Relaxed surfaces of Ca3Cu2O4Cl2 (I4/mmm)

Miller indices refer to the conventional cell with roughly a = 3.9 Å, c = 21.2 Å. A slab's termination, or an adsorbate's site, needn't be the most stable one. Unless it was free, the lattice is the bulk crystal's, which may come from another functional.

A (001) slab (6 Ca, 4 Cl, 4 Cu and 8 O atoms), relaxed in r2SCAN+rVV10:
22
Lattice="5.4207 0 0 0 5.4207 0 0 0 23.5614" pbc="T T F"
Cl 0 0 7.447
Cl 2.71 2.71 7.447
Ca 2.71 0 8.673
Ca 0 2.71 8.673
O 1.355 1.355 10.198
O 4.066 1.355 10.198
O 1.355 4.066 10.198
O 4.066 4.066 10.198
Cu 0 0 10.265
Cu 2.71 2.71 10.265
Ca 2.71 0 11.781
Ca 0 2.71 11.781
Cu 0 0 13.296
Cu 2.71 2.71 13.296
O 1.355 1.355 13.364
O 4.066 1.355 13.364
O 1.355 4.066 13.364
O 4.066 4.066 13.364
Ca 2.71 0 14.888
Ca 0 2.71 14.888
Cl 0 0 16.115
Cl 2.71 2.71 16.115

A (314) slab (30 Ca, 20 Cl, 20 Cu and 40 O atoms), relaxed in r2SCAN+rVV10:
110
Lattice="10.9127 0 0 1.3463 12.0461 0 0 0 26.6217" pbc="T T F"
O 9.836 3.549 7.443
Cl 3.61 5.793 7.747
Cu 8.37 2.551 7.871
O 1.555 9.871 7.903
Ca 3.089 11.544 7.893
Ca 10.273 8.388 8.169
Cl 5.943 11.479 8.187
Cu 10.717 2.217 8.334
O 8.479 6.88 8.301
O 7.491 1.037 8.412
Ca 6.479 5.72 8.572
Cl 2.658 2.233 8.711
Ca 2.466 8.081 8.942
Cu 8.701 11.291 8.851
O 0.112 0.5 8.983
O 11.535 6.587 8.999
Ca 9.594 5.082 9.14
O 7.461 3.69 9.155
O 8.668 9.502 9.338
Cl 5.372 8.059 9.473
Cu 11.777 10.758 9.483
Ca 5.754 1.814 9.598
Ca 1.79 4.711 9.86
Cu 8.107 7.71 9.949
O 10.765 3.064 10.11
O 11.483 9.016 10.235
Ca 8.858 1.318 10.446
Cl 3.515 10.551 10.389
Cl 4.708 4.375 10.605
O 7.618 5.949 10.651
Cu 11.063 7.225 10.744
O 8.311 11.81 10.662
Ca 6.513 10.275 10.782
Ca 1.037 1.126 11.042
Cu 7.368 4.106 11.094
O 10.749 5.438 11.31
O 11.38 11.521 11.262
Cl 2.82 6.957 11.478
Ca 9.576 9.891 11.522
O 7.031 2.271 11.62
Cl 4.064 0.84 11.72
O 7.684 8.399 11.717
Cu 10.344 3.695 11.876
Ca 5.861 6.731 12.045
Ca 1.668 9.529 12.29
Cu 6.731 0.504 12.368
O 10.059 1.904 12.505
Cl 2.093 3.442 12.463
O 10.741 7.827 12.537
Ca 8.877 6.301 12.72
O 7.043 4.682 12.936
Cl 4.782 9.22 13.022
O 7.672 10.802 13.005
Cu 9.682 0.087 13.071
Ca 5.221 3.135 13.155
Ca 0.98 5.929 13.466
Cu 7.431 8.977 13.551
O 10.788 10.308 13.617
Cl 2.765 11.89 13.6
O 10.07 4.382 13.686
Ca 8.237 2.763 13.902
O 6.372 1.238 14.085
O 7.054 7.16 14.117
Cl 4.107 5.622 14.158
Cu 10.382 8.561 14.254
Ca 5.879 11.581 14.331
Ca 0.339 2.333 14.576
Cu 6.769 5.37 14.746
O 9.429 0.666 14.905
Cl 2.136 8.224 14.902
O 10.082 6.793 15.002
Cl 3.381 2.107 15.144
Ca 8.884 11.219 15.099
O 6.364 3.627 15.312
O 7.079 9.589 15.36
Cu 9.746 4.958 15.528
Ca 5.164 7.938 15.579
Ca 11.946 10.835 15.839
Cu 6.05 1.839 15.877
O 9.495 3.115 15.97
Cl 1.492 4.689 16.017
O 10.148 9.3 15.96
Ca 8.255 7.746 16.176
Cl 4.032 10.56 16.232
O 5.63 0.048 16.387
O 6.348 6 16.512
Cu 9.006 1.355 16.672
Ca 4.411 4.353 16.762
Ca 11.359 7.25 17.023
Cl 0.829 1.005 17.149
Cu 6.683 10.352 17.139
O 9.791 11.608 17.284
Ca 7.519 3.982 17.481
O 9.652 5.374 17.467
O 5.579 2.477 17.622
O 6.089 8.564 17.639
Ca 3.735 0.983 17.679
Cu 9.758 9.819 17.771
Cl 3.542 6.831 17.911
Ca 10.635 3.344 18.049
O 9.622 8.027 18.209
O 8.634 2.184 18.321
Cu 6.396 6.847 18.288
Cl 1.604 9.631 18.435
Ca 6.84 0.676 18.453
Ca 4.458 9.566 18.729
O 5.992 11.239 18.719
Cu 8.744 6.514 18.751
Cl 2.59 3.271 18.875
O 7.277 5.516 19.178

A (316) slab (30 Ca, 20 Cl, 20 Cu and 40 O atoms), relaxed in r2SCAN+rVV10 with the first 42 atoms held:
110
Lattice="12.1211 0 0 4.8484 11.1787 0 0 0 26.3101" pbc="T T F"
Cl 12.121 7.981 11.193
Ca 10.909 0.205 11.304
O 6.667 1.857 11.377
O 12.727 1.857 11.377
Ca 2.424 3.549 11.436
O 4.242 5.24 11.495
O 10.303 5.24 11.495
Ca 6.061 6.892 11.568
Cl 9.697 10.295 11.679
Cu 8.485 2.132 11.923
Cu 12.121 5.359 12.095
Cl 3.636 8.376 12.339
Ca 2.424 0.6 12.45
O 4.242 2.252 12.523
O 10.303 2.252 12.523
Ca 6.061 3.943 12.582
O 7.879 5.634 12.641
O 13.939 5.634 12.641
Ca 9.697 7.286 12.714
Cl 13.333 10.689 12.825
Cu 12.121 2.526 13.069
Cu 3.636 5.754 13.241
Cl 7.273 8.77 13.485
Ca 6.061 0.994 13.596
O 1.818 2.646 13.669
O 7.879 2.646 13.669
Ca 9.697 4.337 13.728
O 5.454 6.028 13.787
O 11.515 6.028 13.787
Ca 13.333 7.68 13.86
Cl 4.848 11.083 13.971
Cu 3.636 2.921 14.215
Cu 7.273 6.148 14.387
Cl 10.909 9.164 14.631
Ca 9.697 1.388 14.743
O 5.454 3.04 14.815
O 11.515 3.04 14.815
Ca 13.333 4.731 14.874
O 3.03 6.423 14.933
O 9.091 6.423 14.933
Ca 4.848 8.075 15.006
Cl 3.636 0.299 15.117
Cl 5.936 7.955 7.334
O 8.672 2.195 7.44
Cu 9.88 3.54 7.725
Cl 13.448 6.682 7.863
O 2.12 0.564 8.029
Ca 5.135 10.447 7.996
Ca 3.799 2.402 8.152
O 5.543 3.966 8.152
O 11.464 4.299 8.202
Ca 7.027 5.655 8.183
Cl 10.792 9.123 8.227
Cu 9.872 1.263 8.468
Cu 13.287 4.392 8.604
O 8.914 4.622 9.011
O 5.46 1.018 9.112
Ca 7.189 2.677 9.121
Ca 8.593 10.547 9.135
O 11.579 0.986 9.161
O 2.954 4.262 9.237
Ca 10.944 6.259 9.203
Cl 14.659 9.648 9.22
Cu 1.303 1.349 9.598
Cu 4.797 4.592 9.756
Cl 8.416 7.601 10.001
Ca 12.077 10.842 10.119
O 9.013 1.418 10.219
O 3.053 1.442 10.312
Ca 11.026 3.209 10.348
O 12.754 4.833 10.438
O 6.599 4.979 10.36
Ca 14.481 6.478 10.407
Cl 6.047 9.799 10.559
Cu 4.869 1.7 10.797
Cu 8.465 5.037 10.877
Cu 7.293 3.243 15.433
Cu 10.889 6.58 15.513
Cl 14.559 9.66 15.751
Ca 1.276 1.802 15.903
O 3.003 3.447 15.872
O 9.159 3.301 15.951
Ca 4.731 5.071 15.962
O 12.705 6.838 15.998
O 6.744 6.862 16.091
Ca 8.529 8.616 16.191
Cl 7.341 0.679 16.309
Cu 10.961 3.688 16.554
Cu 14.455 6.931 16.712
Ca 4.813 2.021 17.108
O 12.803 4.018 17.073
O 4.178 7.294 17.149
Cl 5.947 9.811 17.09
Ca 8.568 5.603 17.19
O 10.298 7.262 17.199
Ca 12.012 8.912 17.175
O 6.843 3.658 17.299
Cu 2.47 3.888 17.706
Cu 5.885 7.017 17.842
Ca 8.73 2.625 18.127
O 4.293 3.981 18.108
Cl 9.814 10.335 18.083
O 10.215 4.314 18.159
Ca 11.958 5.878 18.158
O 13.637 7.716 18.281
Ca 15.47 9.011 18.314
Cl 2.31 1.598 18.447
Cu 5.877 4.74 18.585
O 7.085 6.085 18.87
Cl 9.821 0.325 18.976

A (101) slab (18 Ca, 12 Cl, 12 Cu and 24 O atoms), relaxed in r2SCAN+rVV10:
66
Lattice="7.666 0 0 -1.9165 10.7431 0 0 0 25.8002" pbc="T T F"
O 1.918 1.314 7.532
O 5.75 1.314 7.532
Cu 0.001 1.417 7.483
Cu 3.834 1.417 7.483
Cl 0 4.323 8.001
Cl 3.833 4.323 8.001
O 1.917 8.598 8.796
O 5.75 8.598 8.796
Ca 0 7.133 8.864
Ca 3.833 7.133 8.864
Ca 0 10.323 9.108
Ca 3.833 10.323 9.108
O 0 1.141 9.382
O 3.833 1.142 9.382
Ca 1.917 2.733 9.471
Ca 5.75 2.733 9.471
Cl 1.917 5.774 10.45
Cl 5.75 5.774 10.45
Cu 1.917 8.516 10.741
Cu 5.75 8.516 10.741
O 0 8.446 10.767
O 3.833 8.446 10.767
Cu 0 0.76 11.237
O 1.916 0.797 11.233
Cu 3.833 0.76 11.237
O 5.749 0.797 11.233
Cl 0 3.444 11.726
Cl 3.833 3.444 11.726
Ca 0 6.645 12.477
Ca 3.833 6.645 12.477
O 1.917 8.184 12.655
O 5.75 8.184 12.655
Ca 0 9.717 12.9
Ca 3.833 9.717 12.9
O 0 0.507 13.146
O 3.833 0.507 13.145
Ca 1.916 2.047 13.324
Ca 5.749 2.047 13.324
Cl 1.917 5.248 14.074
Cl 5.75 5.248 14.074
O 0 7.895 14.567
Cu 1.917 7.932 14.563
O 3.833 7.895 14.567
Cu 5.75 7.932 14.563
O 1.916 0.246 15.033
O 5.749 0.246 15.033
Cu 0 0.175 15.059
Cu 3.833 0.175 15.059
Cl 0 2.917 15.351
Cl 3.833 2.917 15.351
Ca 0 5.959 16.329
Ca 3.833 5.959 16.329
O 1.917 7.55 16.418
O 5.75 7.55 16.418
Ca 0 9.111 16.692
Ca 3.833 9.111 16.692
Ca 1.916 1.559 16.936
Ca 5.749 1.559 16.936
O 0 0.094 17.004
O 3.833 0.094 17.004
Cl 1.916 4.369 17.799
Cl 5.749 4.369 17.799
Cu 1.916 7.275 18.317
Cu 5.749 7.275 18.317
O -0.001 7.378 18.268
O 3.832 7.378 18.268

A (318) slab (30 Ca, 20 Cl, 20 Cu and 40 O atoms), relaxed in r2SCAN+rVV10 with the first 40 atoms held:
110
Lattice="12.1211 0 0 3.6363 11.6297 0 0 0 25.8903" pbc="T T F"
Ca 2.424 4.753 11.094
O 6.667 6.404 11.185
O 12.727 6.404 11.185
Ca 10.909 8.092 11.293
O 9.091 9.781 11.4
O 15.151 9.781 11.4
Ca 7.273 11.432 11.491
Cl 12.121 3.2 11.716
Cu 8.485 6.226 11.77
Cu 4.848 9.454 11.917
Cl 9.697 0.85 11.971
Ca 6.061 4.247 12.196
O 4.242 5.898 12.286
O 10.303 5.898 12.286
Ca 2.424 7.587 12.394
O 6.667 9.276 12.502
O 12.727 9.276 12.502
Ca 10.909 10.927 12.593
Cl 3.636 2.694 12.817
Cu 12.121 5.72 12.872
Cu 8.485 8.948 13.019
Cl 1.212 0.345 13.073
Ca 9.697 3.742 13.298
O 1.818 5.393 13.388
O 7.879 5.393 13.388
Ca 6.061 7.082 13.496
O 4.242 8.77 13.604
O 10.303 8.77 13.604
Ca 14.545 10.422 13.694
Cl 7.273 2.189 13.919
Cu 3.636 5.215 13.973
Cu 12.121 8.443 14.12
Cl 8.485 11.469 14.175
Ca 1.212 3.237 14.399
O 5.454 4.888 14.49
O 11.515 4.888 14.49
Ca 9.697 6.576 14.598
O 7.879 8.265 14.706
O 13.939 8.265 14.706
Ca 6.061 9.916 14.796
Cl 7.146 2.965 7.522
O 4.514 10.74 7.694
Cu 11.624 0.247 7.879
Ca 3.395 6.327 8.024
O 7.995 7.617 7.98
O 14.097 8.092 8.012
Cl 10.68 2.184 8.089
Ca 12.273 9.538 8.139
O 10.562 11.337 8.204
Ca 5.213 1.151 8.316
Cl 13.314 4.707 8.449
Cu 9.67 7.614 8.489
Cu 6.093 10.929 8.598
Ca 7.129 5.77 8.855
O 5.287 7.344 8.943
O 11.455 7.607 9.024
Ca 3.67 9.142 9.126
O 7.881 10.905 9.208
O 14.005 10.975 9.191
Ca 8.481 0.956 9.331
Cl 4.698 4.155 9.409
Cu 13.306 7.255 9.532
Cl 2.393 1.717 9.695
Cu 9.754 10.437 9.664
Ca 10.996 5.309 10.017
Ca 7.237 8.59 9.972
O 9.142 6.798 10.123
O 2.97 6.886 10.18
O 5.428 10.314 10.333
O 11.572 10.311 10.36
Ca 12.167 0.39 10.62
Cl 8.576 3.691 10.563
Cu 4.822 6.72 10.662
Cu 13.363 10.031 10.826
Cl 6.093 1.412 10.944
Cl 10.877 1.627 14.946
Cu 7.242 4.638 15.064
Cu 3.663 7.948 15.228
Ca 4.802 2.649 15.27
Cl 12.03 10.978 15.327
O 9.034 4.358 15.531
O 3.057 4.355 15.558
O 5.515 7.782 15.711
O 11.464 7.87 15.767
Ca 13.369 6.078 15.918
Ca 9.61 9.36 15.874
Cl 2.456 1.322 16.195
Cu 10.852 4.232 16.226
Cu 7.3 7.414 16.358
Cl 3.787 10.514 16.481
Ca 8.488 2.083 16.559
O 6.601 3.694 16.699
O 12.725 3.764 16.682
Ca 4.815 5.527 16.764
O 9.151 7.062 16.867
O 3.197 7.325 16.948
Ca 13.476 8.899 17.035
Cu 2.392 3.74 17.292
Cu 10.936 7.055 17.402
Cl 7.292 9.962 17.441
Ca 11.757 1.888 17.575
O 10.043 3.332 17.687
Cl 6.289 0.855 17.801
Ca 8.333 5.131 17.751
O 6.509 6.577 17.878
O 12.611 7.052 17.91
Ca 5.09 8.342 17.866
Cu 5.345 2.792 18.012
O 3.97 3.929 18.196
Cl 9.823 0.074 18.369

A (103) slab (24 Ca, 16 Cl, 16 Cu and 32 O atoms), relaxed in r2SCAN+rVV10:
88
Lattice="7.666 0 0 1.9165 12.0332 0 0 0 28.4887" pbc="T T F"
Ca 7.667 7.522 7.689
Cl 7.682 0.147 7.959
Cl 3.811 0.153 7.958
O 7.667 5.292 8.211
O 1.715 8.882 8.274
O 5.95 8.878 8.271
Cu 1.924 4.941 8.374
Cu 5.744 4.936 8.375
O 3.834 4.728 8.459
Ca 3.836 9.893 8.604
Ca 7.656 10.388 9.082
Ca 3.823 2.624 9.463
Ca 7.679 2.47 9.561
Cu 1.923 7.845 9.817
Cu 5.742 7.842 9.816
O 3.833 7.967 9.898
O 1.783 3.922 10.037
O 5.888 3.914 10.034
O 7.666 7.792 9.973
Cl 1.937 0.792 10.746
Cl 5.728 0.798 10.726
Ca 3.832 5.537 10.706
Ca 7.665 5.491 10.734
Cl 1.88 10.191 11.344
Cl 5.783 10.178 11.337
O 1.981 6.839 11.439
O 5.685 6.832 11.436
O 3.836 3.3 11.748
Cu 1.909 3.27 11.846
Cu 5.759 3.281 11.848
O 7.665 3.148 11.891
Ca 3.833 8.3 12.239
Ca 7.665 8.276 12.271
Ca 7.675 0.946 12.896
Ca 3.826 0.991 12.887
O 7.666 6.039 13.148
Cu 1.917 5.954 13.16
Cu 5.748 5.956 13.164
O 3.832 6.044 13.266
O 1.979 2.403 13.566
O 5.686 2.4 13.559
Cl 3.847 11.19 14.039
Cl 7.653 11.208 14.05
Ca 3.833 3.812 14.239
Ca 7.666 3.772 14.25
Cl 1.903 8.427 14.45
Cl 5.763 8.409 14.439
O 1.854 5.181 14.923
O 5.813 5.183 14.929
O 7.667 1.539 15.223
O 3.833 1.544 15.34
Cu 1.916 1.629 15.329
Cu 5.751 1.627 15.325
Ca 3.824 6.638 15.593
Ca 7.674 6.592 15.602
Ca 1.916 11.316 16.249
Ca 5.75 11.341 16.218
Cu 1.924 4.314 16.643
Cu 5.741 4.303 16.641
O 3.834 4.436 16.598
O 7.663 4.284 16.741
O 1.852 0.744 17.05
O 5.814 0.752 17.052
Cl 3.87 9.425 17.145
Cl 7.632 9.439 17.151
Cl 1.896 6.792 17.743
Ca 7.667 2.047 17.782
Ca 3.834 2.093 17.754
Cl 5.771 6.785 17.762
O 2.05 3.662 18.452
O 5.611 3.67 18.455
O 5.749 11.825 18.516
O 1.917 11.649 18.591
Cu 3.826 11.772 18.672
Cu 7.674 11.775 18.673
Ca 3.82 5.113 18.928
Ca 7.676 4.959 19.026
Ca 5.76 9.229 19.407
Ca 1.913 9.724 19.885
O 7.665 2.856 20.03
Cu 1.909 2.643 20.115
Cu 5.755 2.647 20.114
O 4.034 10.734 20.215
O 7.466 10.739 20.218
O 3.832 2.291 20.277
Cl 3.817 7.437 20.529
Cl 7.688 7.43 20.531
Ca 3.833 0.062 20.8
